Relaxed crystal structures

MgRh6BeP3 (P-6m2), relaxed in r2SCAN:
{"group": "P-6m2", "cell": {"a": 6.958, "c": 3.503}, "sites": [["Mg", "1a", 0, 0, 0], ["Rh", "3j", 0.5358, 0.4642, 0], ["Rh", "3k", 0.1918, 0.8082, 0.5], ["Be", "1c", "1/3", "2/3", 0], ["P", "3k", 0.8111, 0.1889, 0.5]]}

CaRh4Si6 (P-6m2), relaxed in r2SCAN:
{"group": "P-6m2", "cell": {"a": 7.254, "c": 3.576}, "sites": [["Ca", "1a", 0, 0, 0], ["Si", "3j", 0.5255, 0.4745, 0], ["Si", "3k", 0.1923, 0.8077, 0.5], ["Rh", "1c", "1/3", "2/3", 0], ["Rh", "3k", 0.7957, 0.2043, 0.5]]}

CaRh6P4 (P-6m2), relaxed in PBE:
{"group": "P-6m2", "cell": {"a": 7.026, "c": 3.689}, "sites": [["Ca", "1a", 0, 0, 0], ["Rh", "3j", 0.5339, 0.4661, 0], ["Rh", "3k", 0.1986, 0.8014, 0.5], ["P", "1c", "1/3", "2/3", 0], ["P", "3k", 0.8111, 0.1889, 0.5]]}

CeRh6Si4 (P-6m2), relaxed in PBE:
{"group": "P-6m2", "cell": {"a": 7.032, "c": 3.801}, "sites": [["Ce", "1a", 0, 0, 0], ["Rh", "3j", 0.5326, 0.4674, 0], ["Rh", "3k", 0.1984, 0.8016, 0.5], ["Si", "1c", "1/3", "2/3", 0], ["Si", "3k", 0.7986, 0.2014, 0.5]]}

YRh6Si3P (P-6m2), relaxed in r2SCAN:
{"group": "P-6m2", "cell": {"a": 6.928, "c": 3.783}, "sites": [["Y", "1a", 0, 0, 0], ["Rh", "3j", 0.5304, 0.4696, 0], ["Rh", "3k", 0.1994, 0.8006, 0.5], ["P", "1c", "1/3", "2/3", 0], ["Si", "3k", 0.8013, 0.1987, 0.5]]}

ThRh4Si6 (P-6m2), relaxed in r2SCAN:
{"group": "P-6m2", "cell": {"a": 7.116, "c": 3.793}, "sites": [["Th", "1a", 0, 0, 0], ["Si", "3j", 0.532, 0.468, 0], ["Si", "3k", 0.199, 0.801, 0.5], ["Rh", "1c", "1/3", "2/3", 0], ["Rh", "3k", 0.7984, 0.2016, 0.5]]}
